Relaxed surfaces of Mg2Mn3O8 (C2/m)

Miller indices refer to the conventional cell with roughly a = 10.2 Å, b = 5.7 Å, c = 4.8 Å, beta = 109.6°. A slab's termination, or an adsorbate's site, needn't be the most stable one. Unless it was free, the lattice is the bulk crystal's, which may come from another functional.

A (100) slab (8 Mg, 12 Mn and 32 O atoms), relaxed in r2SCAN with the first 28 atoms held:
52
Lattice="4.8073 0 0 -0.0015 11.3209 0 0 0 23.3923" pbc="T T F"
Mg 3.175 0.001 6.536
Mg 3.174 5.662 6.536
O 0.2 0.001 6.934
O 0.2 5.662 6.934
O 2.314 1.572 7
O 2.314 4.09 7
O 2.314 7.233 7
O 2.313 9.751 7
O 4.755 2.831 7.067
O 4.755 8.492 7.067
Mn 0.792 1.383 8.038
Mn 3.186 2.831 8.047
Mn 0.792 4.279 8.038
Mn 0.791 7.044 8.038
Mn 3.186 8.492 8.047
Mn 0.791 9.94 8.038
O 1.563 2.832 9.045
O 1.563 8.492 9.045
O 1.478 0.001 9.076
O 4.043 1.546 9.131
O 4.043 4.116 9.132
O 1.477 5.662 9.076
O 4.043 7.206 9.131
O 4.042 9.777 9.132
Mg 3.191 0.001 10.186
Mg 3.191 5.661 10.186
Mg 4.791 2.831 10.706
Mg 4.79 8.491 10.706
O 1.636 0 11.834
O 3.931 1.313 11.779
O 3.931 4.348 11.779
O 1.635 5.66 11.834
O 3.931 6.973 11.779
O 3.93 10.009 11.779
O 1.668 2.83 11.856
O 1.667 8.491 11.856
Mn 4.798 0 12.841
Mn 4.798 5.66 12.841
Mn 2.381 1.448 12.868
Mn 2.38 4.213 12.868
Mn 2.38 7.108 12.868
Mn 2.38 9.873 12.868
O 3.235 0 13.828
O 3.234 5.661 13.828
O 0.858 1.248 13.899
O 0.858 4.413 13.898
O 0.858 6.908 13.899
O 0.857 10.073 13.898
O 2.963 2.83 13.979
O 2.962 8.491 13.979
Mg 0 2.83 14.334
Mg -0.001 8.491 14.334

A (100) slab with H added as an adsorbate (1 H, 16 Mg, 24 Mn and 64 O atoms, net moment 1 μB), relaxed in r2SCAN with the first 56 atoms held:
105
Lattice="9.6145 0 0 -0.0015 11.3209 0 0 0 23.3923" pbc="T T F"
Mg 3.175 0.001 6.536
Mg 7.982 0.001 6.536
Mg 3.174 5.662 6.536
Mg 7.981 5.662 6.536
O 0.2 0.001 6.934
O 5.008 0.001 6.934
O 0.2 5.662 6.934
O 5.007 5.662 6.934
O 2.314 1.572 7
O 7.122 1.572 7
O 2.314 4.09 7
O 7.121 4.09 7
O 2.314 7.233 7
O 7.121 7.233 7
O 2.313 9.751 7
O 7.12 9.751 7
O 4.755 2.831 7.067
O 9.563 2.831 7.067
O 4.755 8.492 7.067
O 9.562 8.492 7.067
Mn 0.792 1.383 8.038
Mn 5.599 1.383 8.038
Mn 3.186 2.831 8.047
Mn 7.994 2.831 8.047
Mn 0.792 4.279 8.038
Mn 5.599 4.279 8.038
Mn 0.791 7.044 8.038
Mn 5.599 7.044 8.038
Mn 3.186 8.492 8.047
Mn 7.993 8.492 8.047
Mn 0.791 9.94 8.038
Mn 5.598 9.94 8.038
O 1.563 2.832 9.045
O 6.371 2.832 9.045
O 1.563 8.492 9.045
O 6.37 8.492 9.045
O 1.478 0.001 9.076
O 6.285 0.001 9.076
O 4.043 1.546 9.131
O 8.851 1.546 9.131
O 4.043 4.116 9.132
O 8.85 4.116 9.132
O 1.477 5.662 9.076
O 6.284 5.662 9.076
O 4.043 7.206 9.131
O 8.85 7.206 9.131
O 4.042 9.777 9.132
O 8.85 9.777 9.132
Mg 3.191 0.001 10.186
Mg 7.999 0.001 10.186
Mg 3.191 5.661 10.186
Mg 7.998 5.661 10.186
Mg 4.791 2.831 10.706
Mg 9.598 2.831 10.706
Mg 4.79 8.491 10.706
Mg 9.598 8.491 10.706
O 3.908 1.304 11.735
O 6.464 0.026 11.833
O 3.912 4.351 11.771
O 6.453 5.649 11.823
O 8.751 6.941 11.77
O 3.917 6.976 11.765
O 6.493 8.501 11.821
O 3.913 10.01 11.777
O 8.76 10.057 11.766
O 1.63 -0.001 11.888
O 8.812 1.411 11.93
O 6.467 2.832 11.881
O 8.787 4.258 11.899
O 1.629 5.654 11.875
O 1.64 8.492 11.889
O 1.553 2.819 12.01
Mn 4.785 0.006 12.841
Mn 4.793 5.67 12.821
Mn 7.195 7.11 12.848
Mn 2.486 1.416 12.907
Mn 7.147 1.453 12.923
Mn 2.398 4.225 12.934
Mn 7.157 4.216 12.915
Mn 0.01 5.668 12.908
Mn 2.381 7.118 12.88
Mn 2.392 9.876 12.885
Mn 7.153 9.883 12.864
Mn 9.59 11.273 12.863
Mg 9.581 2.849 13.409
O 3.255 5.678 13.841
O 8.025 5.687 13.844
O 8.025 11.299 13.848
O 5.638 1.25 13.923
O 5.642 4.435 13.91
O 0.867 6.922 13.935
O 5.66 6.928 13.861
O 7.776 8.492 13.949
O 5.668 10.064 13.903
O 3.235 11.276 13.872
O 3.049 2.828 13.986
O 7.744 2.84 14.013
O 0.879 4.422 13.969
O 2.973 8.486 13.989
O 0.848 10.087 13.96
O 0.853 1.264 14.066
Mg 4.811 8.492 14.373
Mg 9.601 8.489 14.366
Mg 4.863 2.848 14.464
H 1.068 0.776 14.867

A (100) slab (16 Mg, 24 Mn and 64 O atoms), relaxed in r2SCAN with the first 56 atoms held:
104
Lattice="9.6145 0 0 -0.0015 11.3209 0 0 0 23.3923" pbc="T T F"
Mg 3.175 0.001 6.536
Mg 7.982 0.001 6.536
Mg 3.174 5.662 6.536
Mg 7.981 5.662 6.536
O 0.2 0.001 6.934
O 5.008 0.001 6.934
O 0.2 5.662 6.934
O 5.007 5.662 6.934
O 2.314 1.572 7
O 7.122 1.572 7
O 2.314 4.09 7
O 7.121 4.09 7
O 2.314 7.233 7
O 7.121 7.233 7
O 2.313 9.751 7
O 7.12 9.751 7
O 4.755 2.831 7.067
O 9.563 2.831 7.067
O 4.755 8.492 7.067
O 9.562 8.492 7.067
Mn 0.792 1.383 8.038
Mn 5.599 1.383 8.038
Mn 3.186 2.831 8.047
Mn 7.994 2.831 8.047
Mn 0.792 4.279 8.038
Mn 5.599 4.279 8.038
Mn 0.791 7.044 8.038
Mn 5.599 7.044 8.038
Mn 3.186 8.492 8.047
Mn 7.993 8.492 8.047
Mn 0.791 9.94 8.038
Mn 5.598 9.94 8.038
O 1.563 2.832 9.045
O 6.371 2.832 9.045
O 1.563 8.492 9.045
O 6.37 8.492 9.045
O 1.478 0.001 9.076
O 6.285 0.001 9.076
O 4.043 1.546 9.131
O 8.851 1.546 9.131
O 4.043 4.116 9.132
O 8.85 4.116 9.132
O 1.477 5.662 9.076
O 6.284 5.662 9.076
O 4.043 7.206 9.131
O 8.85 7.206 9.131
O 4.042 9.777 9.132
O 8.85 9.777 9.132
Mg 3.191 0.001 10.186
Mg 7.999 0.001 10.186
Mg 3.191 5.661 10.186
Mg 7.998 5.661 10.186
Mg 4.791 2.831 10.706
Mg 9.598 2.831 10.706
Mg 4.79 8.491 10.706
Mg 9.598 8.491 10.706
O 6.457 0.015 11.826
O 3.919 1.306 11.768
O 3.919 4.355 11.768
O 6.456 5.646 11.826
O 8.75 6.938 11.761
O 3.93 6.972 11.765
O 1.682 8.491 11.84
O 6.502 8.491 11.82
O 3.929 10.01 11.764
O 8.749 10.045 11.761
O 8.789 1.399 11.897
O 6.474 2.83 11.874
O 8.789 4.262 11.896
O 1.636 5.663 11.863
O 1.636 11.319 11.863
O 1.575 2.83 11.971
Mn 4.8 5.666 12.823
Mn 7.2 7.107 12.847
Mn 7.2 9.875 12.847
Mn 4.799 11.316 12.823
Mn 2.401 1.426 12.923
Mn 7.163 1.451 12.912
Mn 2.401 4.235 12.923
Mn 7.162 4.209 12.912
Mn 0.01 5.673 12.897
Mn 2.389 7.121 12.866
Mn 2.389 9.86 12.866
Mn 0.01 11.308 12.897
Mg 9.598 2.83 13.459
O 3.253 5.681 13.835
O 8.032 5.683 13.843
O 3.252 11.301 13.835
O 8.032 11.299 13.843
O 5.64 1.243 13.906
O 5.64 4.418 13.906
O 0.866 6.947 13.908
O 5.668 6.921 13.867
O 0.866 10.035 13.907
O 5.668 10.061 13.867
O 0.886 1.227 13.954
O 3.025 2.831 13.974
O 7.745 2.831 14.006
O 0.885 4.434 13.954
O 2.993 8.491 13.97
O 7.784 8.491 13.952
Mg 4.827 8.491 14.378
Mg 9.599 8.491 14.439
Mg 4.841 2.83 14.453

A (100) slab (16 Mg, 24 Mn and 64 O atoms), relaxed in HSE06+D4 with the first 56 atoms held:
104
Lattice="9.6145 0 0 -0.0015 11.3209 0 0 0 23.3923" pbc="T T F"
Mg 3.175 0.001 6.536
Mg 7.982 0.001 6.536
Mg 3.174 5.662 6.536
Mg 7.981 5.662 6.536
O 0.2 0.001 6.934
O 5.008 0.001 6.934
O 0.2 5.662 6.934
O 5.007 5.662 6.934
O 2.314 1.572 7
O 7.122 1.572 7
O 2.314 4.09 7
O 7.121 4.09 7
O 2.314 7.233 7
O 7.121 7.233 7
O 2.313 9.751 7
O 7.12 9.751 7
O 4.755 2.831 7.067
O 9.563 2.831 7.067
O 4.755 8.492 7.067
O 9.562 8.492 7.067
Mn 0.792 1.383 8.038
Mn 5.599 1.383 8.038
Mn 3.186 2.831 8.047
Mn 7.994 2.831 8.047
Mn 0.792 4.279 8.038
Mn 5.599 4.279 8.038
Mn 0.791 7.044 8.038
Mn 5.599 7.044 8.038
Mn 3.186 8.492 8.047
Mn 7.993 8.492 8.047
Mn 0.791 9.94 8.038
Mn 5.598 9.94 8.038
O 1.563 2.832 9.045
O 6.371 2.832 9.045
O 1.563 8.492 9.045
O 6.37 8.492 9.045
O 1.478 0.001 9.076
O 6.285 0.001 9.076
O 4.043 1.546 9.131
O 8.851 1.546 9.131
O 4.043 4.116 9.132
O 8.85 4.116 9.132
O 1.477 5.662 9.076
O 6.284 5.662 9.076
O 4.043 7.206 9.131
O 8.85 7.206 9.131
O 4.042 9.777 9.132
O 8.85 9.777 9.132
Mg 3.191 0.001 10.186
Mg 7.999 0.001 10.186
Mg 3.191 5.661 10.186
Mg 7.998 5.661 10.186
Mg 4.791 2.831 10.706
Mg 9.598 2.831 10.706
Mg 4.79 8.491 10.706
Mg 9.598 8.491 10.706
O 8.744 6.936 11.748
O 8.743 10.046 11.748
O 6.457 0.015 11.813
O 3.916 1.303 11.756
O 3.916 4.358 11.756
O 6.456 5.646 11.813
O 1.636 5.662 11.846
O 3.927 6.969 11.756
O 1.684 8.491 11.831
O 6.496 8.491 11.818
O 3.927 10.013 11.756
O 1.635 11.319 11.846
O 8.784 1.392 11.876
O 6.476 2.83 11.862
O 8.784 4.269 11.876
O 1.577 2.83 11.954
Mn 4.801 5.663 12.798
Mn 2.387 7.116 12.839
Mn 7.198 7.102 12.823
Mn 2.386 9.866 12.838
Mn 7.198 9.879 12.823
Mn 4.8 11.318 12.798
Mn 2.396 1.424 12.89
Mn 7.166 1.449 12.882
Mn 2.396 4.236 12.89
Mn 7.165 4.211 12.882
Mn 0.009 5.671 12.863
Mn 0.008 11.31 12.863
Mg 9.602 2.83 13.457
O 3.253 5.677 13.792
O 8.036 5.681 13.8
O 5.672 6.912 13.831
O 5.671 10.07 13.831
O 3.252 11.305 13.792
O 8.036 11.301 13.8
O 0.886 1.223 13.908
O 5.646 1.242 13.863
O 3.015 2.83 13.927
O 0.885 4.438 13.908
O 5.645 4.418 13.862
O 0.866 6.941 13.863
O 2.986 8.491 13.922
O 7.783 8.491 13.906
O 0.865 10.041 13.863
O 7.746 2.83 13.958
Mg 4.825 8.491 14.286
Mg 4.833 2.83 14.376
Mg 9.599 8.491 14.365

A (100) slab with H added as an adsorbate (1 H, 16 Mg, 24 Mn and 64 O atoms, net moment 1 μB), relaxed in HSE06+D4 with the first 56 atoms held:
105
Lattice="9.6145 0 0 -0.0015 11.3209 0 0 0 23.3923" pbc="T T F"
Mg 3.175 0.001 6.536
Mg 7.982 0.001 6.536
Mg 3.174 5.662 6.536
Mg 7.981 5.662 6.536
O 0.2 0.001 6.934
O 5.008 0.001 6.934
O 0.2 5.662 6.934
O 5.007 5.662 6.934
O 2.314 1.572 7
O 7.122 1.572 7
O 2.314 4.09 7
O 7.121 4.09 7
O 2.314 7.233 7
O 7.121 7.233 7
O 2.313 9.751 7
O 7.12 9.751 7
O 4.755 2.831 7.067
O 9.563 2.831 7.067
O 4.755 8.492 7.067
O 9.562 8.492 7.067
Mn 0.792 1.383 8.038
Mn 5.599 1.383 8.038
Mn 3.186 2.831 8.047
Mn 7.994 2.831 8.047
Mn 0.792 4.279 8.038
Mn 5.599 4.279 8.038
Mn 0.791 7.044 8.038
Mn 5.599 7.044 8.038
Mn 3.186 8.492 8.047
Mn 7.993 8.492 8.047
Mn 0.791 9.94 8.038
Mn 5.598 9.94 8.038
O 1.563 2.832 9.045
O 6.371 2.832 9.045
O 1.563 8.492 9.045
O 6.37 8.492 9.045
O 1.478 0.001 9.076
O 6.285 0.001 9.076
O 4.043 1.546 9.131
O 8.851 1.546 9.131
O 4.043 4.116 9.132
O 8.85 4.116 9.132
O 1.477 5.662 9.076
O 6.284 5.662 9.076
O 4.043 7.206 9.131
O 8.85 7.206 9.131
O 4.042 9.777 9.132
O 8.85 9.777 9.132
Mg 3.191 0.001 10.186
Mg 7.999 0.001 10.186
Mg 3.191 5.661 10.186
Mg 7.998 5.661 10.186
Mg 4.791 2.831 10.706
Mg 9.598 2.831 10.706
Mg 4.79 8.491 10.706
Mg 9.598 8.491 10.706
O 3.935 1.28 11.722
O 6.462 0.015 11.815
O 3.909 4.358 11.758
O 6.449 5.65 11.808
O 8.739 6.946 11.751
O 3.914 6.976 11.752
O 6.496 8.502 11.806
O 3.91 10.004 11.764
O 8.755 10.053 11.755
O 8.806 1.396 11.903
O 6.476 2.828 11.863
O 8.771 4.274 11.873
O 1.622 5.676 11.852
O 1.644 8.5 11.868
O 1.611 11.295 11.869
O 1.532 2.866 11.979
Mn 4.78 0.005 12.799
Mn 4.786 5.67 12.795
Mn 2.377 7.116 12.848
Mn 7.189 7.104 12.818
Mn 7.168 9.878 12.832
Mn 9.593 11.273 12.831
Mn 2.444 1.428 12.885
Mn 7.153 1.454 12.889
Mn 2.382 4.23 12.9
Mn 7.156 4.222 12.881
Mn 0.006 5.676 12.869
Mn 2.386 9.877 12.855
Mg 9.591 2.863 13.387
O 3.252 5.693 13.797
O 8.022 5.688 13.799
O 5.661 6.928 13.821
O 5.669 10.062 13.836
O 3.27 11.26 13.822
O 8.027 11.292 13.802
O 5.637 1.251 13.865
O 0.865 4.446 13.924
O 5.643 4.43 13.863
O 0.862 6.931 13.883
O 2.969 8.489 13.943
O 7.778 8.494 13.902
O 0.85 10.09 13.921
O 0.824 1.256 14.026
O 7.748 2.834 13.956
O 3.012 2.865 13.955
Mg 4.805 8.493 14.3
Mg 9.601 8.493 14.316
Mg 4.824 2.845 14.36
H 1.03 0.793 14.839
